Relaxed structures from a DFT study of these cases:
- (cyclopentadienyl)tris(dimethylamido)hafnium adsorbed on a full inhibitor layer of ethanol (bound by EtOH → C2H5O* + ½ H2; 6.7 per nm²) on bare W(110)
- the reaction HfCp(NMe2)3 → C11H22HfN3* + H* (by C-H scission; HfCp(NMe2)3 = (cyclopentadienyl)tris(dimethylamido)hafnium) at a full inhibitor layer of ethanol (bound by EtOH → C2H5O* + ½ H2; 6.7 per nm²) on bare W(110)
- the reaction [C2H5O]* + HfCp(NMe2)3 → NMe2* + [C2H5O]Hf(C5H5)(NMe2)2 (HfCp(NMe2)3 = (cyclopentadienyl)tris(dimethylamido)hafnium) at a full inhibitor layer of ethanol (bound by EtOH → C2H5O* + ½ H2; 6.7 per nm²) on bare W(110)
- the reaction HfCp(NMe2)3 → Hf(C5H5)(NMe2)2* + NMe2* (HfCp(NMe2)3 = (cyclopentadienyl)tris(dimethylamido)hafnium) at a full inhibitor layer of ethanol (bound by EtOH → C2H5O* + ½ H2; 6.7 per nm²) on bare W(110)
- (cyclopentadienyl)tris(dimethylamido)hafnium adsorbed on a full inhibitor layer of ethanol (bound by EtOH → C2H5O* + ½ H2; 6.7 per nm²), less one molecule per cell, on bare W(110)
- the reaction HfCp(NMe2)3 → C11H22HfN3* + H* (by C-H scission; HfCp(NMe2)3 = (cyclopentadienyl)tris(dimethylamido)hafnium) at a full inhibitor layer of ethanol (bound by EtOH → C2H5O* + ½ H2; 6.7 per nm²), less one molecule per cell, on bare W(110)
- the reaction HfCp(NMe2)3 → Hf(C5H5)(NMe2)2* + NMe2* (HfCp(NMe2)3 = (cyclopentadienyl)tris(dimethylamido)hafnium) at a full inhibitor layer of ethanol (bound by EtOH → C2H5O* + ½ H2; 6.7 per nm²), less one molecule per cell, on bare W(110)
- the reaction [C2H5O]* + HfCp(NMe2)3 → NMe2* + [C2H5O]Hf(C5H5)(NMe2)2 (HfCp(NMe2)3 = (cyclopentadienyl)tris(dimethylamido)hafnium) at a full inhibitor layer of ethanol (bound by EtOH → C2H5O* + ½ H2; 6.7 per nm²), less one molecule per cell, on bare W(110)

They can include metastable forms and reference structures, such as a clean host or a free molecule. Learned potentials proposed many of the starting structures, and made any amorphous part.

A slab (C18H45O9W84), relaxed in r2SCAN+rVV10 with the first 42 atoms held:
156
Lattice="12.9382 0 0 -5.9863 11.47 0 0 0 25" pbc="T T F"
W 3.862 0.273 6
W 11.586 0.819 6
W 6.373 1.365 6
W 1.159 1.912 6
W 8.883 2.458 6
W 3.669 3.004 6
W -1.545 3.55 6
W 6.179 4.096 6
W 0.965 4.643 6
W 8.69 5.189 6
W 3.476 5.735 6
W -1.738 6.281 6
W 5.986 6.827 6
W 0.772 7.374 6
W 8.497 7.92 6
W 3.283 8.466 6
W -1.931 9.012 6
W 5.793 9.558 6
W 0.579 10.104 6
W -4.635 10.651 6
W 3.09 11.197 6
W 0 0 8.235
W 7.724 0.546 8.235
W 2.51 1.092 8.235
W 10.235 1.639 8.235
W 5.021 2.185 8.235
W -0.193 2.731 8.235
W 7.531 3.277 8.235
W 2.317 3.823 8.235
W 10.042 4.37 8.235
W 4.828 4.916 8.235
W -0.386 5.462 8.235
W 7.338 6.008 8.235
W 2.124 6.554 8.235
W -3.09 7.101 8.235
W 4.635 7.647 8.235
W -0.579 8.193 8.235
W 7.145 8.739 8.235
W 1.931 9.285 8.235
W -3.283 9.832 8.235
W 4.441 10.378 8.235
W -0.772 10.924 8.235
W 3.871 0.28 10.493
W 11.578 0.8 10.487
W 6.367 1.385 10.477
W 1.161 1.909 10.461
W 8.883 2.462 10.454
W 3.668 3.017 10.488
W -1.544 3.538 10.474
W 6.183 4.1 10.48
W 0.96 4.649 10.465
W 8.693 5.181 10.469
W 3.492 5.776 10.466
W -1.722 6.302 10.47
W 5.999 6.846 10.473
W 0.773 7.378 10.476
W 8.505 7.904 10.464
W 3.287 8.488 10.474
W -1.921 9.018 10.486
W 5.768 9.524 10.521
W 0.57 10.084 10.476
W -4.643 10.642 10.455
W 3.091 11.189 10.484
W 7.718 0.59 12.525
W 0.08 0.038 12.617
W 2.44 1.014 12.609
W -0.243 2.667 12.639
W 2.392 3.862 12.614
W 10.072 4.366 12.551
W 4.833 4.96 12.555
W 2.129 6.528 12.559
W -3.09 7.05 12.624
W 7.144 8.666 12.618
W -3.213 9.845 12.625
W 10.262 1.669 12.711
W 7.473 3.281 12.705
W -0.328 5.451 12.7
W 7.396 6.048 12.693
W -0.56 8.138 12.747
W 1.899 9.346 12.684
W -0.783 11.013 12.672
W 5.078 2.209 12.789
W 4.338 10.388 12.766
W 4.575 7.631 12.89
O 3.072 2.413 14.037
O 6.297 10.083 14.009
O -2.423 8.394 14.109
O 0.032 3.987 14.275
O 7.37 4.7 14.339
O 10.306 0.351 14.359
O 5.155 0.755 14.41
O 0.633 8.876 14.366
O 4.543 7.599 14.827
H 6.988 1.322 15.156
H -1.741 3.599 15.238
H 1.435 7.136 15.162
H 9.184 4.459 15.299
H 2.56 11.363 15.312
C 6.144 0.672 15.437
C 2.755 2.38 15.444
H 5.163 5.707 15.351
C 6.51 9.909 15.434
H 1.673 2.235 15.51
C -0.685 3.773 15.491
C 8.183 4.878 15.495
C 0.937 8.062 15.501
C -2.717 8.309 15.512
H 7.248 9.107 15.545
H 0.517 11.11 15.458
C 9.566 0.198 15.563
H -3.798 8.148 15.599
H 1.006 0.001 15.65
H 2.671 4.516 15.677
H 8.322 5.952 15.664
C 5.206 6.74 15.726
H 9.21 2.291 15.772
H 6.274 7.002 15.758
H 5.567 9.55 15.847
H -2.772 10.438 15.754
H 12.276 0.515 15.927
H 3.254 1.503 15.856
H -0.305 2.852 15.949
H -0.919 5.842 15.92
H -2.211 7.423 15.906
H 4.257 3.815 16.006
H -0.011 7.764 15.96
H 2.778 9.003 16.042
C 3.183 3.657 16.12
H -1.21 9.71 16.138
H 4.026 10.842 16.128
C 7.001 11.175 16.085
C -2.289 9.572 16.216
C 9.581 1.465 16.38
C -0.538 4.951 16.42
H 7.334 3.173 16.489
C 1.805 8.799 16.49
H 10.589 1.712 16.718
C 7.533 4.224 16.693
H 0.506 5.125 16.688
C 5.616 1.068 16.799
H 5.294 2.108 16.821
H 1.341 9.737 16.805
H 6.586 4.708 16.932
H 4.783 0.432 17.104
H 3.54 6.515 17.07
C 4.585 6.825 17.105
H 2.944 3.608 17.186
H 7.132 11.009 17.159
H 8.941 1.355 17.259
H -1.114 4.788 17.335
H -2.567 9.527 17.272
H 1.955 8.181 17.378
H 6.415 0.949 17.537
H 4.624 7.847 17.489
H 8.189 4.288 17.566
H 5.114 6.175 17.806

A slab (C29H68HfN3O9W84), relaxed in r2SCAN+rVV10 with the first 42 atoms held:
194
Lattice="12.9382 0 0 -5.9863 11.47 0 0 0 30" pbc="T T F"
W 3.862 0.273 6
W 11.586 0.819 6
W 6.373 1.365 6
W 1.159 1.912 6
W 8.883 2.458 6
W 3.669 3.004 6
W -1.545 3.55 6
W 6.179 4.096 6
W 0.965 4.643 6
W 8.69 5.189 6
W 3.476 5.735 6
W -1.738 6.281 6
W 5.986 6.827 6
W 0.772 7.374 6
W 8.497 7.92 6
W 3.283 8.466 6
W -1.931 9.012 6
W 5.793 9.558 6
W 0.579 10.104 6
W -4.635 10.651 6
W 3.09 11.197 6
W 0 0 8.235
W 7.724 0.546 8.235
W 2.51 1.092 8.235
W 10.235 1.639 8.235
W 5.021 2.185 8.235
W -0.193 2.731 8.235
W 7.531 3.277 8.235
W 2.317 3.823 8.235
W 10.042 4.37 8.235
W 4.828 4.916 8.235
W -0.386 5.462 8.235
W 7.338 6.008 8.235
W 2.124 6.554 8.235
W -3.09 7.101 8.235
W 4.635 7.647 8.235
W -0.579 8.193 8.235
W 7.145 8.739 8.235
W 1.931 9.285 8.235
W -3.283 9.832 8.235
W 4.441 10.378 8.235
W -0.772 10.924 8.235
W 8.889 2.471 10.45
W 3.863 0.28 10.494
W 11.575 0.797 10.471
W 6.364 1.382 10.464
W 1.172 1.922 10.463
W 3.676 3.02 10.506
W -1.545 3.549 10.466
W 6.191 4.115 10.481
W 0.971 4.654 10.458
W 8.706 5.198 10.477
W 3.488 5.76 10.474
W -1.726 6.29 10.472
W 5.992 6.819 10.469
W 0.762 7.38 10.475
W 8.492 7.885 10.493
W 3.288 8.486 10.471
W -1.942 9.006 10.48
W 5.768 9.52 10.517
W 0.56 10.093 10.459
W -4.642 10.637 10.455
W 3.095 11.189 10.478
W 7.706 0.541 12.503
W 0.061 0.052 12.593
W 2.433 1.015 12.606
W -0.233 2.674 12.581
W 7.519 3.257 12.608
W 10.057 4.393 12.6
W 4.863 4.948 12.58
W 2.166 6.53 12.552
W 7.073 8.684 12.583
W -0.846 10.928 12.646
W 10.287 1.673 12.713
W 2.355 3.891 12.726
W -0.33 5.466 12.658
W -3.072 7.097 12.67
W -0.524 8.143 12.685
W 1.902 9.349 12.666
W -3.228 9.849 12.666
W 5.094 2.2 12.777
W 4.294 10.405 12.773
W 7.34 6.03 12.917
W 4.559 7.65 12.899
H 9.221 3.09 13.732
O 6.29 10.146 13.997
O 3.168 2.371 14.055
O 0.409 3.936 14.131
O -3.364 8.481 14.325
O 10.25 0.417 14.37
O 5.228 0.715 14.35
O 0.72 8.816 14.36
O 4.441 7.662 14.838
O 7.445 5.925 14.853
H 7.061 0.029 14.979
H 1.282 6.937 15.002
H -1.519 8.848 15.163
C 6.248 0.685 15.339
H 0.85 0.396 15.433
H 8.672 1.251 15.37
H -1.159 3.639 15.412
C 1.326 7.985 15.353
H 2.377 8.267 15.413
H 7.543 9.443 15.436
C 6.656 10.071 15.395
H 6.648 1.695 15.454
C 3.096 2.199 15.484
C -0.063 3.652 15.46
C -2.516 8.514 15.475
C 9.613 0.744 15.594
H 3.273 6.186 15.623
H 6.487 7.543 15.641
H 3.388 1.168 15.685
H 0.255 2.64 15.724
H 2.053 2.325 15.771
H 9.489 4.539 15.766
H 5.003 5.929 15.779
C 4.222 6.7 15.834
H 8.237 7.544 15.775
H 5.019 3.088 15.912
C 7.352 6.915 15.852
H -2.431 7.484 15.851
H 5.836 9.559 15.9
H 2.791 10.266 15.947
H 12.114 0.621 15.959
H 3.666 4.205 15.977
C 6.977 11.414 15.993
H 10.245 1.485 16.106
C 3.973 3.188 16.209
H 7.796 3.386 16.189
H -0.002 5.652 16.218
H -3.18 10.444 16.157
C 0.431 4.677 16.446
H 1.519 4.767 16.417
H -0.714 10.638 16.487
C 3.397 11.007 16.473
C 5.72 0.146 16.649
C -3.043 9.436 16.556
H -0.382 7.847 16.689
C 0.676 8.109 16.715
C 9.899 4.405 16.765
H 4.337 10.536 16.759
H -2.118 4.899 17.043
H -3.992 9.09 16.969
H -5.643 11.273 17.031
H 4.973 0.808 17.089
H 0.776 9.123 17.106
C 7.966 3.152 17.243
C 4.173 7.34 17.211
H 3.885 3.031 17.289
C 7.269 6.362 17.26
H 3.369 8.073 17.273
H 6.539 0.033 17.365
H 7.969 2.069 17.379
H 6.41 5.701 17.389
H 1.171 7.428 17.411
H 5.107 7.851 17.442
H -2.324 9.484 17.378
H 2.88 11.304 17.391
H 0.132 4.394 17.459
H 8.174 5.821 17.518
N 9.236 3.724 17.695
H 7.136 3.563 17.819
H 11.646 2.471 17.951
H 4.004 6.577 17.978
H 7.164 7.195 17.963
H 11.585 0.76 18.376
H -1.599 6.966 18.546
C 11.862 1.754 18.752
H 0.013 1.761 18.912
H -3.213 6.482 19.066
H 0.355 5.708 19.353
C -2.162 6.512 19.374
Hf 9.917 3.676 19.739
N -1.663 5.183 19.68
H 7.112 5.096 19.833
H 6.933 2.408 19.855
N 11.138 2.078 19.972
C -0.281 5.225 20.108
H -2.083 7.19 20.238
H 0.093 4.214 20.279
C 7.561 3.009 20.495
C 7.657 4.426 20.482
H 11.12 0.104 20.73
C 11.438 1.121 21.01
H -0.163 5.798 21.041
H -0.418 1.076 21.202
C 8.435 2.517 21.484
C 8.597 4.803 21.474
H 8.6 1.477 21.717
H 8.893 5.812 21.718
H 10.947 1.389 21.945
C 9.082 3.619 22.09
H 9.821 3.573 22.876

A slab (C29H68HfN3O9W84), relaxed in r2SCAN+rVV10 with the first 42 atoms held:
194
Lattice="12.9382 0 0 -5.9863 11.47 0 0 0 30" pbc="T T F"
W 3.862 0.273 6
W 11.586 0.819 6
W 6.373 1.365 6
W 1.159 1.912 6
W 8.883 2.458 6
W 3.669 3.004 6
W -1.545 3.55 6
W 6.179 4.096 6
W 0.965 4.643 6
W 8.69 5.189 6
W 3.476 5.735 6
W -1.738 6.281 6
W 5.986 6.827 6
W 0.772 7.374 6
W 8.497 7.92 6
W 3.283 8.466 6
W -1.931 9.012 6
W 5.793 9.558 6
W 0.579 10.104 6
W -4.635 10.651 6
W 3.09 11.197 6
W 0 0 8.235
W 7.724 0.546 8.235
W 2.51 1.092 8.235
W 10.235 1.639 8.235
W 5.021 2.185 8.235
W -0.193 2.731 8.235
W 7.531 3.277 8.235
W 2.317 3.823 8.235
W 10.042 4.37 8.235
W 4.828 4.916 8.235
W -0.386 5.462 8.235
W 7.338 6.008 8.235
W 2.124 6.554 8.235
W -3.09 7.101 8.235
W 4.635 7.647 8.235
W -0.579 8.193 8.235
W 7.145 8.739 8.235
W 1.931 9.285 8.235
W -3.283 9.832 8.235
W 4.441 10.378 8.235
W -0.772 10.924 8.235
W 3.858 0.276 10.481
W 11.58 0.808 10.49
W 6.367 1.382 10.474
W 1.167 1.905 10.46
W 8.882 2.461 10.463
W 3.678 3.015 10.487
W -1.538 3.542 10.48
W 6.191 4.123 10.469
W 0.966 4.637 10.466
W 8.709 5.202 10.476
W 3.49 5.767 10.462
W -1.717 6.281 10.472
W 5.992 6.835 10.451
W 0.762 7.365 10.485
W 8.496 7.892 10.485
W 3.28 8.485 10.472
W -1.947 8.99 10.466
W 5.767 9.534 10.516
W 0.568 10.091 10.463
W -4.641 10.641 10.462
W 3.089 11.201 10.484
W 0.064 0.068 12.62
W 7.616 0.584 12.599
W 2.46 0.996 12.626
W -0.218 2.693 12.649
W 7.526 3.337 12.61
W 2.429 3.812 12.618
W 10.037 4.404 12.591
W 4.914 4.973 12.571
W 2.157 6.452 12.558
W 7.079 8.718 12.563
W -0.854 10.861 12.57
W 10.217 1.651 12.706
W -0.321 5.417 12.72
W -3.056 7.102 12.658
W -0.518 8.117 12.692
W 1.912 9.332 12.653
W -3.224 9.847 12.677
W 5.086 2.246 12.77
W 4.282 10.413 12.764
W 7.353 6.059 12.862
W 4.559 7.641 12.88
H 9.227 3.097 13.733
O 6.236 10.127 13.976
O 5.876 0.646 14.105
O 3.193 2.335 14.086
O -0.083 4.006 14.331
O -3.387 8.448 14.314
O 10.19 0.377 14.394
O 0.779 8.762 14.357
O 7.423 6.235 14.774
O 4.537 7.637 14.809
H 8.208 0.437 14.962
H 1.236 6.877 15.085
H -1.568 8.899 15.173
C 9.213 0.509 15.413
H 1.696 2.09 15.45
H -1.861 3.722 15.358
H 9.236 5.532 15.446
H 5.12 5.773 15.435
C 1.361 7.938 15.374
H 2.432 8.147 15.399
C 6.454 9.939 15.4
C 5.678 0.259 15.484
C 2.769 2.301 15.468
C -2.547 8.499 15.468
H 7.221 9.164 15.496
H 0.863 0.107 15.623
H 7.541 3.718 15.574
C -0.781 3.814 15.556
H 2.501 4.412 15.644
H 0.309 10.842 15.647
H -1.357 11.426 15.575
H 9.306 1.522 15.827
C 8.215 5.733 15.816
C 4.562 6.645 15.802
H -2.403 7.471 15.818
H 5.523 9.547 15.8
H 12.109 0.523 15.925
H 3.279 1.464 15.952
H -0.446 2.858 15.98
H 3.529 6.32 15.983
H 3.309 9.929 16.037
H 5.494 2.295 16.149
H 4.103 3.861 16.139
H -0.882 5.886 16.07
C 6.881 11.222 16.064
C 3.041 3.611 16.155
H -3.346 10.359 16.189
C 6.011 1.38 16.437
C 7.604 4.464 16.372
H 7.078 1.6 16.457
C -0.497 4.958 16.499
C 3.353 10.924 16.487
H 8.288 6.508 16.593
C -3.142 9.353 16.564
H 6.593 4.643 16.744
H 0.577 5.076 16.656
C 0.751 8.189 16.737
H -0.311 7.946 16.767
H 6.211 7.443 16.942
H -4.075 8.929 16.944
H 0.878 9.232 17.036
H 4.288 11.022 17.041
C 5.168 7.162 17.092
H 7.039 11.046 17.133
H 2.703 3.558 17.193
H 8.202 4.053 17.188
H 2.526 11.023 17.196
H 5.696 1.107 17.449
H -2.437 9.427 17.398
H -0.968 4.789 17.471
H 1.263 7.565 17.476
H 4.617 8.034 17.458
H 11.082 2.093 17.746
H -2.597 6.285 17.859
H 5.124 6.384 17.86
H 9.337 1.968 18.038
H 10.137 3.546 18.086
C 10.253 2.491 18.349
H 9 5.517 18.719
C -3.089 6.194 18.837
H -0.512 6.741 19.036
H -3.49 7.188 19.089
H 11.603 0.538 19.542
H 9.865 0.313 19.756
N 10.495 2.323 19.772
N -2.168 5.723 19.861
C -1.072 6.664 19.979
C 10.721 0.928 20.073
H 7.714 2.207 20.104
H -1.437 7.675 20.215
H 6.935 5.786 20.424
C 7.328 3.151 20.461
H 6.259 3.305 20.564
N 8.189 4.128 20.772
H -0.372 6.366 20.758
Hf 10.297 4.01 20.889
H 10.866 0.769 21.141
C 7.579 5.378 21.211
H 8.35 6.118 21.435
H 0.259 4.668 22.104
H 6.969 5.225 22.109
H -0.444 2.095 22.205
C -1.048 2.925 22.537
C -0.68 4.287 22.474
C -1.756 5.055 22.985
C 10.589 2.844 23.082
H -1.789 6.132 23.054
H 10.015 1.943 23.239
C 10.147 4.163 23.357
H 9.193 4.435 23.784

A slab (C18H45O9W84), relaxed in r2SCAN+rVV10 with the first 42 atoms held:
156
Lattice="12.9382 0 0 -5.9863 11.47 0 0 0 25" pbc="T T F"
W 3.862 0.273 6
W 11.586 0.819 6
W 6.373 1.365 6
W 1.159 1.912 6
W 8.883 2.458 6
W 3.669 3.004 6
W -1.545 3.55 6
W 6.179 4.096 6
W 0.965 4.643 6
W 8.69 5.189 6
W 3.476 5.735 6
W -1.738 6.281 6
W 5.986 6.827 6
W 0.772 7.374 6
W 8.497 7.92 6
W 3.283 8.466 6
W -1.931 9.012 6
W 5.793 9.558 6
W 0.579 10.104 6
W -4.635 10.651 6
W 3.09 11.197 6
W 0 0 8.235
W 7.724 0.546 8.235
W 2.51 1.092 8.235
W 10.235 1.639 8.235
W 5.021 2.185 8.235
W -0.193 2.731 8.235
W 7.531 3.277 8.235
W 2.317 3.823 8.235
W 10.042 4.37 8.235
W 4.828 4.916 8.235
W -0.386 5.462 8.235
W 7.338 6.008 8.235
W 2.124 6.554 8.235
W -3.09 7.101 8.235
W 4.635 7.647 8.235
W -0.579 8.193 8.235
W 7.145 8.739 8.235
W 1.931 9.285 8.235
W -3.283 9.832 8.235
W 4.441 10.378 8.235
W -0.772 10.924 8.235
W 3.859 0.277 10.481
W 11.58 0.811 10.492
W 6.368 1.382 10.478
W 1.168 1.905 10.461
W 8.882 2.462 10.457
W 3.677 3.015 10.483
W -1.538 3.543 10.475
W 6.191 4.125 10.468
W 0.964 4.635 10.468
W 8.71 5.202 10.474
W 3.491 5.768 10.464
W -1.717 6.283 10.474
W 5.993 6.836 10.453
W 0.763 7.366 10.485
W 8.494 7.891 10.489
W 3.279 8.485 10.473
W -1.946 8.991 10.466
W 5.767 9.534 10.52
W 0.571 10.093 10.467
W -4.641 10.64 10.463
W 3.088 11.201 10.484
W 0.071 0.071 12.622
W 7.63 0.607 12.611
W 2.459 1.002 12.627
W 7.545 3.353 12.585
W 2.426 3.808 12.614
W 10.03 4.383 12.58
W 4.914 4.969 12.573
W 2.153 6.445 12.562
W 7.076 8.713 12.571
W -0.85 10.867 12.57
W 10.222 1.671 12.682
W -0.226 2.697 12.664
W -0.319 5.42 12.714
W -3.053 7.104 12.661
W -0.52 8.121 12.687
W 1.913 9.336 12.656
W -3.222 9.847 12.671
W 5.076 2.258 12.765
W 4.275 10.417 12.766
W 7.365 6.049 12.881
W 4.563 7.64 12.876
O 6.235 10.137 13.975
O 5.894 0.667 14.085
O 3.174 2.345 14.094
O -0.164 4.01 14.344
O -3.385 8.467 14.311
O 10.197 0.409 14.373
O 0.773 8.748 14.354
O 7.441 6.235 14.79
O 4.532 7.614 14.8
H 8.24 0.634 14.979
H 10.862 3.828 15.119
H 1.19 6.852 15.082
H -1.564 8.941 15.154
C 9.251 0.576 15.419
H 1.648 2.048 15.416
H 9.34 5.745 15.395
H 5.137 5.752 15.422
C 1.336 7.91 15.374
H 2.411 8.099 15.404
C 6.432 9.936 15.401
C 5.708 0.35 15.483
C 2.712 2.299 15.466
C -1.024 3.862 15.468
C -2.55 8.574 15.468
H 7.207 9.169 15.5
H 4.668 0.027 15.591
H 7.899 3.746 15.588
H 2.341 4.398 15.648
H 0.808 0.123 15.657
H 0.363 10.96 15.696
C 8.322 5.829 15.807
C 4.568 6.618 15.792
H 5.5 9.526 15.78
H 9.447 1.55 15.887
H -0.813 2.89 15.931
H -0.997 5.944 15.918
H -2.425 7.569 15.882
H 3.174 9.966 15.922
H 12.048 0.504 15.964
H 3.241 1.484 15.967
H 5.494 2.424 15.992
H 3.538 6.283 15.971
H -3.342 10.479 16.053
C 6.832 11.214 16.088
C 2.909 3.618 16.163
H 3.958 3.914 16.178
C 6.012 1.537 16.363
H 7.076 1.768 16.386
C 7.892 4.499 16.384
C -0.812 5 16.436
C 3.297 10.925 16.429
C -3.139 9.504 16.502
H 8.336 6.606 16.585
C 0.722 8.171 16.733
H 6.88 4.555 16.791
H 0.212 5.01 16.815
H -0.34 7.934 16.759
H 6.212 7.433 16.924
H -4.069 9.112 16.916
H 0.855 9.214 17.025
H 4.232 10.912 16.99
C 5.173 7.14 17.079
H 2.478 11.053 17.142
H 2.548 3.539 17.192
H 8.574 4.179 17.178
H 6.991 11.023 17.153
H -1.499 4.923 17.284
H -2.429 9.638 17.324
H 5.678 1.337 17.384
H 4.614 8.004 17.449
H 1.225 7.547 17.477
H 5.143 6.363 17.847

A slab (C29H68HfN3O9W84, net moment 1 μB), relaxed in r2SCAN+rVV10 with the first 42 atoms held:
194
Lattice="12.9382 0 0 -5.9863 11.47 0 0 0 30" pbc="T T F"
W 3.862 0.273 6
W 11.586 0.819 6
W 6.373 1.365 6
W 1.159 1.912 6
W 8.883 2.458 6
W 3.669 3.004 6
W -1.545 3.55 6
W 6.179 4.096 6
W 0.965 4.643 6
W 8.69 5.189 6
W 3.476 5.735 6
W -1.738 6.281 6
W 5.986 6.827 6
W 0.772 7.374 6
W 8.497 7.92 6
W 3.283 8.466 6
W -1.931 9.012 6
W 5.793 9.558 6
W 0.579 10.104 6
W -4.635 10.651 6
W 3.09 11.197 6
W 0 0 8.235
W 7.724 0.546 8.235
W 2.51 1.092 8.235
W 10.235 1.639 8.235
W 5.021 2.185 8.235
W -0.193 2.731 8.235
W 7.531 3.277 8.235
W 2.317 3.823 8.235
W 10.042 4.37 8.235
W 4.828 4.916 8.235
W -0.386 5.462 8.235
W 7.338 6.008 8.235
W 2.124 6.554 8.235
W -3.09 7.101 8.235
W 4.635 7.647 8.235
W -0.579 8.193 8.235
W 7.145 8.739 8.235
W 1.931 9.285 8.235
W -3.283 9.832 8.235
W 4.441 10.378 8.235
W -0.772 10.924 8.235
W 3.862 0.277 10.498
W 11.575 0.797 10.477
W 6.364 1.381 10.469
W 1.167 1.918 10.47
W 8.891 2.472 10.456
W 3.671 3.018 10.504
W -1.546 3.547 10.468
W 6.188 4.115 10.477
W 0.968 4.65 10.461
W 8.705 5.199 10.48
W 3.487 5.758 10.472
W -1.723 6.289 10.472
W 5.992 6.825 10.46
W 0.763 7.378 10.477
W 8.498 7.889 10.482
W 3.283 8.483 10.46
W -1.938 9.007 10.483
W 5.769 9.525 10.51
W 0.557 10.092 10.46
W -4.64 10.637 10.457
W 3.092 11.19 10.479
W 7.703 0.535 12.507
W 0.059 0.045 12.617
W 2.428 1.004 12.611
W -0.246 2.663 12.596
W 7.514 3.276 12.609
W 10.055 4.397 12.613
W 4.861 4.94 12.575
W 2.172 6.522 12.554
W 7.094 8.713 12.56
W 10.278 1.682 12.717
W 2.355 3.884 12.729
W -0.328 5.454 12.66
W -3.061 7.094 12.661
W -0.509 8.141 12.694
W 1.908 9.335 12.66
W -3.221 9.837 12.678
W -0.839 10.927 12.651
W 5.092 2.211 12.772
W 4.294 10.379 12.752
W 7.357 6.044 12.867
W 4.566 7.646 12.88
H 9.213 3.091 13.746
O 6.288 10.109 14.008
O 3.151 2.359 14.054
O 0.386 3.937 14.137
O 10.111 0.374 14.314
O 5.265 0.76 14.338
O -3.327 8.419 14.33
O 0.801 8.774 14.372
O 7.39 6.2 14.771
O 4.573 7.617 14.805
H 7.16 0.202 14.906
H 1.367 6.882 14.988
H -1.476 8.829 15.146
C 6.296 0.76 15.315
C 1.44 7.931 15.339
H 7.521 9.151 15.344
H -1.206 3.77 15.413
H 2.498 8.196 15.366
C 6.678 9.85 15.384
H 6.621 1.79 15.5
C 3.055 2.167 15.483
C -0.115 3.698 15.473
H 5.13 5.76 15.465
C -2.452 8.433 15.461
H 0.97 0.109 15.602
C 9.673 0.575 15.65
H 8.834 1.284 15.634
H 9.17 5.528 15.551
H 3.355 1.136 15.674
H 2.003 2.279 15.749
H 0.129 2.666 15.744
H 3.455 6.226 15.786
C 4.491 6.599 15.768
H -2.309 7.395 15.784
H 5.84 9.334 15.846
H 2.441 10.302 15.801
H 4.966 3.056 15.945
C 8.168 5.849 15.884
H 3.61 4.171 16.011
H 12.234 0.365 16.108
H 7.469 3.829 16.076
C 7.066 11.117 16.101
H 10.48 1.069 16.201
C 3.917 3.15 16.23
H -3.156 10.305 16.247
H 1.54 4.771 16.34
H 0.026 5.683 16.259
H 4.113 10.03 16.269
C 3.295 10.748 16.309
C 0.455 4.699 16.444
H -0.523 10.557 16.357
H 8.296 6.744 16.51
C 5.818 0.092 16.583
C -2.999 9.28 16.588
C 7.502 4.743 16.677
C 0.847 8.068 16.724
H 9.811 3.048 16.787
H -0.212 7.805 16.753
H 6.481 5.012 16.944
H 5.005 0.658 17.042
H -3.945 8.886 16.966
C 4.876 7.108 17.143
H 0.962 9.085 17.097
H -5.599 10.884 17.134
H 5.925 7.411 17.166
H 6.635 0.023 17.305
H 3.822 2.978 17.306
H 1.383 7.398 17.402
H 4.257 7.962 17.426
H -2.285 9.297 17.416
H 3.036 10.921 17.357
H 0.226 4.408 17.472
H 8.065 4.546 17.59
C 10.332 3.303 17.701
H -1.845 4.069 17.673
H 8.183 2.118 17.842
H 4.73 6.322 17.889
H -1.841 6.651 18.284
H -0.468 2.382 18.713
C 8.622 2.104 18.844
N 9.769 3.003 18.916
H 8.906 1.069 19.07
H 0.439 6.219 19.111
H 9.725 5.959 19.154
C -2.2 6.356 19.283
H 1.152 2.468 19.432
H 0.203 0.972 19.535
C 0.135 2.069 19.573
H 7.847 2.401 19.552
N -1.328 5.366 19.884
H -2.267 7.273 19.889
C 0.013 5.879 20.065
H 0.664 5.103 20.473
Hf 10.809 3.647 20.624
N -0.444 2.522 20.83
H 0.034 6.74 20.751
H 7.805 4.4 21.18
H 8.382 1.835 21.762
C 8.631 4.053 21.784
C 0.339 2.046 21.945
H 1.384 2.382 21.867
H 0.36 0.947 21.989
C 8.936 2.701 22.087
C 9.607 4.87 22.403
H 9.657 5.947 22.358
H -0.057 2.416 22.891
C 10.097 2.684 22.887
C 10.519 4.02 23.079
H 10.589 1.801 23.264
H -1.551 4.341 23.636
